Relaxed structures: Fd-3m Gd2Ti2O7(110) on Pm-3m KZnF3(110)

1 cell of Gd2Ti2O7(110) on 3 of KZnF3(110), with [1-10] along [1-11]; the film is strained by −2.5% and −2.5% in the plane and +2.1% along its normal. The learned potential PET-MAD placed the film on the substrate, for up to three pairs of terminations. DFT then relaxed up to 6 Å on each side of the interface, with the rest of the substrate held and the rest of the film rigid, and the same atoms of each slab alone.

The interface (63 F, 24 Gd, 21 K, 84 O, 24 Ti and 21 Zn atoms), relaxed in r2SCAN+rVV10:
237
Lattice="4.0344 5.7055 0 -8.0688 5.7055 0 0 0 56" pbc="T T F"
F -6.051 4.292 6.701
F -2.017 4.292 6.701
F 2.018 4.292 6.701
K -4.035 5.515 7.777
K -0.001 5.515 7.777
K -4.035 11.221 7.777
F -0.003 2.564 7.859
Zn -2.019 2.871 7.917
Zn 2.015 2.871 7.917
F -4.037 8.27 7.859
F -0.003 8.27 7.859
Zn -2.019 8.576 7.917
F -6.052 6.984 9.111
F -2.017 6.984 9.111
F 2.017 6.984 9.111
F -2.02 4.135 9.459
F 2.014 4.135 9.459
F -2.02 9.84 9.459
F 0 0.022 10.706
K 0 2.811 10.733
Zn -6.052 5.703 10.702
F -4.034 5.727 10.706
Zn -2.018 5.703 10.702
F 0 5.727 10.706
Zn 2.017 5.703 10.702
K -4.035 8.517 10.733
K 0 8.517 10.733
F -2.017 1.426 12.138
F -6.052 4.279 12.138
F -2.017 4.279 12.138
F 2.017 4.279 12.138
F -6.052 7.132 12.138
F -2.017 7.132 12.138
K 0 0 13.564
F -4.034 2.853 13.564
Zn -2.017 2.853 13.564
F 0 2.853 13.564
Zn 2.017 2.853 13.564
K -4.034 5.705 13.564
K 0 5.706 13.564
F -4.034 8.558 13.564
Zn -2.017 8.558 13.564
F -2.017 1.426 14.99
F -6.052 4.279 14.99
F -2.017 4.279 14.99
F 2.017 4.279 14.99
F -6.052 7.132 14.99
F -2.017 7.132 14.99
F 0 0 16.417
K -4.034 2.853 16.417
K 0 2.853 16.417
Zn -6.052 5.705 16.417
F -4.034 5.705 16.417
Zn -2.017 5.706 16.417
F 0 5.706 16.417
Zn 2.017 5.706 16.417
K -4.034 8.558 16.417
F -2.017 1.426 17.843
F -6.052 4.279 17.843
F -2.017 4.279 17.843
F 2.017 4.279 17.843
F -6.052 7.132 17.843
F -2.017 7.132 17.843
K 0 0 19.269
F -4.034 2.853 19.269
Zn -2.017 2.853 19.269
F 0 2.853 19.269
Zn 2.017 2.853 19.269
K -4.034 5.705 19.269
K 0 5.706 19.269
F -4.034 8.558 19.269
Zn -2.017 8.558 19.269
F -2.017 1.426 20.696
F -6.052 4.279 20.696
F -2.017 4.279 20.696
F 2.017 4.279 20.696
F -6.052 7.132 20.696
F -2.017 7.132 20.696
K -0.026 2.834 22.046
F -4.015 5.732 22.033
Zn -6.077 5.643 22.127
F 0.003 5.743 22.064
Zn 2.001 5.717 22.14
Zn -1.988 5.761 22.126
K -4.032 8.549 22.119
K 0.036 8.509 22.095
F 4.006 5.688 22.181
F -1.919 9.713 23.322
F 1.885 4.245 23.504
F -1.918 4.27 23.465
F -6.04 7.119 23.467
F -1.948 7.07 23.744
F 1.915 7.087 23.669
K -3.942 5.617 24.597
Zn 1.83 2.746 24.819
F -0.135 2.596 24.948
F -3.928 2.796 24.97
Zn -2.028 3.025 24.986
F -4.141 8.338 25.056
Zn -1.928 8.768 25.105
K -0.035 5.7 25.173
K 3.492 5.721 25.263
F -6.292 5.176 25.491
F 1.956 3.927 26.269
F -1.913 4.366 26.402
O -4.249 5.849 26.999
O -1.951 8.761 27.019
Gd -4.342 8.243 27.406
Ti -5.966 5.226 27.47
O -6.408 7.064 27.665
O -3.854 10.508 27.776
Gd -2.816 5.09 28.51
O -3.067 3.016 28.979
O 2.294 3.509 28.954
O -0.665 5.745 28.98
O -0.676 1.328 29.106
O -5.387 4.742 29.149
O -3.224 7.298 29.095
Gd -1.089 8.096 29.138
Ti 0.986 2.182 29.288
Ti 3.142 5.159 29.304
O 0.123 3.296 30.575
O 1.803 5.642 30.62
O -6.21 7.046 30.626
Ti -0.104 5.242 30.678
O -3.89 10.296 30.657
Gd -2.066 2.354 30.793
Ti -6.008 5.093 31.096
Gd -3.926 7.806 31.086
O -1.871 4.764 31.234
O -0.229 7.049 31.265
O -1.839 8.949 31.289
O -4.31 5.567 31.501
O -1.087 1.629 32.715
Gd 0.949 2.372 32.811
O -3.374 3.245 32.774
O 0.609 4.693 32.808
Ti -2.951 5.094 32.791
Gd 2.914 5.157 32.758
O -6.736 5.59 32.774
O -2.623 7.005 32.803
Ti -0.948 7.955 32.816
O -5.02 8.675 32.779
O -1.828 4.678 34.269
O -4.193 5.579 34.271
O -0.169 7.018 34.272
O -1.82 8.947 34.269
Gd -2.003 2.275 34.609
Ti -6.036 5.128 34.606
Ti 0.012 5.13 34.609
Gd -4.017 7.98 34.607
O 0.198 3.242 34.947
O 1.856 5.578 34.948
O -6.218 7.017 34.946
O -3.845 10.384 34.946
O -0.637 1.309 36.434
Ti 1.025 2.276 36.435
O -2.981 2.967 36.436
O -5.382 4.674 36.436
Gd -3.012 5.127 36.436
Ti 3.042 5.128 36.435
O -0.642 5.583 36.436
O -3.04 7.289 36.437
Gd -0.994 7.982 36.437
O -5.38 8.945 36.437
O 0.197 3.241 37.925
O 1.859 5.579 37.926
O -6.221 7.018 37.928
O -3.845 10.383 37.924
Gd -2 2.274 38.263
Ti -6.039 5.13 38.265
Ti 0.016 5.128 38.261
Gd -4.02 7.98 38.264
O -1.827 4.679 38.602
O -4.196 5.578 38.604
O -0.166 7.017 38.601
O -1.819 8.948 38.603
O -1.023 1.584 40.093
Gd 1.023 2.276 40.092
O -3.362 3.24 40.093
O 0.67 4.674 40.091
Ti -3.009 5.128 40.09
Gd 3.039 5.127 40.092
O -6.694 5.583 40.091
O -2.655 7.014 40.09
Ti -0.992 7.981 40.091
O -4.998 8.673 40.092
O -1.828 4.678 41.58
O -4.193 5.579 41.582
O -0.169 7.018 41.584
O -1.82 8.947 41.58
Gd -2.003 2.275 41.92
Ti -6.036 5.128 41.917
Ti 0.012 5.13 41.92
Gd -4.017 7.98 41.919
O 0.198 3.242 42.259
O 1.856 5.578 42.26
O -6.218 7.017 42.257
O -3.845 10.384 42.258
O -0.639 1.313 43.701
Ti 1.085 2.233 43.721
O -3.03 3.001 43.694
O -5.414 4.69 43.722
Ti 3.1 5.084 43.72
O -5.407 8.963 43.718
Gd -3.157 5.168 43.752
O -0.695 5.631 43.761
O -3.096 7.327 43.789
Gd -1.081 8.107 43.753
O 0.182 3.276 45.172
O 1.819 5.59 45.173
O -6.275 7.025 45.228
O -3.87 10.422 45.23
Gd -1.888 2.195 45.337
Ti 0.032 5.118 45.397
Gd -4.015 7.981 45.763
O -1.889 4.575 45.892
Ti -6.133 5.195 45.852
O -0.097 7.107 45.894
O -4.253 5.634 45.956
O -1.88 8.984 45.953
O -1.245 1.74 47.328
O 0.625 4.698 47.277
Ti -2.88 5.144 47.32
Ti -0.961 7.853 47.322
Gd 0.953 2.328 47.388
Gd 2.969 5.178 47.389
O -2.648 7.014 47.436
O -5.125 8.762 47.401
O -6.89 5.733 47.452
O -3.863 3.594 47.806
O -1.824 4.748 48.812
O -0.236 6.992 48.814
Ti 0.189 5.008 49
Gd -2.213 2.431 49.06
O 0.097 3.165 49.37
O 1.895 5.705 49.371

The strained slab of Fd-3m Gd2Ti2O7(110) alone (24 Gd, 84 O and 24 Ti atoms), relaxed in r2SCAN+rVV10:
132
Lattice="4.0344 5.7055 0 -8.0688 5.7055 0 0 0 35.84" pbc="T T F"
O -4.2 5.713 6.741
O -1.935 8.916 6.741
Gd -4.291 8.181 7.017
Ti -5.897 5.036 7.133
O -6.324 7.017 7.343
O -3.873 10.485 7.343
O 2.185 3.601 8.362
O -0.646 1.323 8.743
O -3.092 3.053 8.684
Gd -3.096 5.193 8.724
O -0.833 5.735 8.722
Gd -1.077 8.049 8.723
Ti 1.039 2.161 8.845
Ti 3.16 5.161 8.846
O -3.299 7.478 8.758
O -5.448 4.718 8.861
O 0.146 3.286 10.223
O 1.801 5.627 10.222
Ti -0.087 5.207 10.339
O -6.161 7.097 10.26
O -3.893 10.304 10.26
Gd -2.028 2.3 10.408
Ti -6.019 5.123 10.754
Gd -3.905 7.907 10.796
O -1.854 4.715 10.948
O -0.213 7.036 10.95
O -4.224 5.583 10.974
O -1.819 8.982 10.975
O -1.098 1.643 12.372
Gd 0.931 2.407 12.403
Gd 2.894 5.181 12.407
O -6.724 5.622 12.409
O -3.402 3.271 12.455
O 0.613 4.713 12.454
Ti -2.958 5.097 12.456
O -2.647 7.017 12.463
Ti -0.939 7.95 12.457
O -5.04 8.709 12.459
O -1.833 4.688 13.925
O -4.198 5.589 13.927
O -0.175 7.028 13.929
O -1.825 8.957 13.925
Gd -2.008 2.285 14.265
Ti -6.041 5.139 14.262
Ti 0.007 5.14 14.265
Gd -4.023 7.991 14.264
O 0.192 3.253 14.604
O 1.85 5.589 14.605
O -6.224 7.028 14.602
O -3.85 10.395 14.603
O -0.643 1.319 16.091
Ti 1.019 2.287 16.091
O -2.986 2.978 16.093
O -5.388 4.685 16.092
Gd -3.018 5.138 16.093
Ti 3.036 5.138 16.091
O -0.648 5.594 16.092
O -3.046 7.3 16.093
Gd -1 7.992 16.093
O -5.385 8.956 16.094
O 0.192 3.252 17.581
O 1.853 5.589 17.583
O -6.227 7.028 17.585
O -3.85 10.394 17.581
Gd -2.006 2.285 17.919
Ti -6.045 5.14 17.921
Ti 0.01 5.139 17.918
Gd -4.026 7.991 17.921
O -1.833 4.689 18.259
O -4.201 5.589 18.261
O -0.172 7.028 18.258
O -1.825 8.958 18.26
O -1.028 1.594 19.749
Gd 1.017 2.287 19.749
O -3.368 3.25 19.75
O 0.664 4.685 19.748
Ti -3.015 5.138 19.747
Gd 3.034 5.138 19.749
O -6.699 5.594 19.748
O -2.66 7.025 19.747
Ti -0.998 7.992 19.747
O -5.003 8.684 19.748
O -1.833 4.688 21.236
O -4.198 5.589 21.239
O -0.175 7.028 21.24
O -1.825 8.957 21.237
Gd -2.008 2.285 21.577
Ti -6.041 5.139 21.574
Ti 0.007 5.14 21.577
Gd -4.023 7.991 21.575
O 0.192 3.253 21.915
O 1.85 5.589 21.916
O -6.224 7.028 21.914
O -3.85 10.395 21.915
O -0.645 1.323 23.358
Ti 1.079 2.244 23.377
O -3.035 3.012 23.351
O -5.42 4.701 23.379
Ti 3.094 5.095 23.377
Gd -3.163 5.178 23.409
O -0.7 5.642 23.417
O -3.102 7.338 23.445
Gd -1.087 8.118 23.41
O -5.413 8.973 23.375
O 0.177 3.287 24.828
O 1.813 5.601 24.829
O -6.281 7.036 24.885
O -3.875 10.433 24.887
Gd -1.893 2.206 24.994
Ti 0.026 5.129 25.053
Gd -4.021 7.992 25.419
O -1.895 4.586 25.549
Ti -6.138 5.206 25.508
O -4.259 5.645 25.613
O -0.103 7.118 25.551
O -1.885 8.995 25.609
O 0.619 4.709 26.933
O -1.251 1.751 26.985
Gd 0.948 2.339 27.045
Ti -2.885 5.155 26.976
Gd 2.963 5.189 27.046
Ti -0.966 7.864 26.978
O -6.895 5.744 27.108
O -2.653 7.025 27.093
O -5.13 8.773 27.057
O -3.869 3.604 27.463
O -1.83 4.759 28.468
O -0.241 7.002 28.47
Gd -2.219 2.442 28.717
Ti 0.184 5.018 28.656
O 0.091 3.175 29.026
O 1.889 5.716 29.028
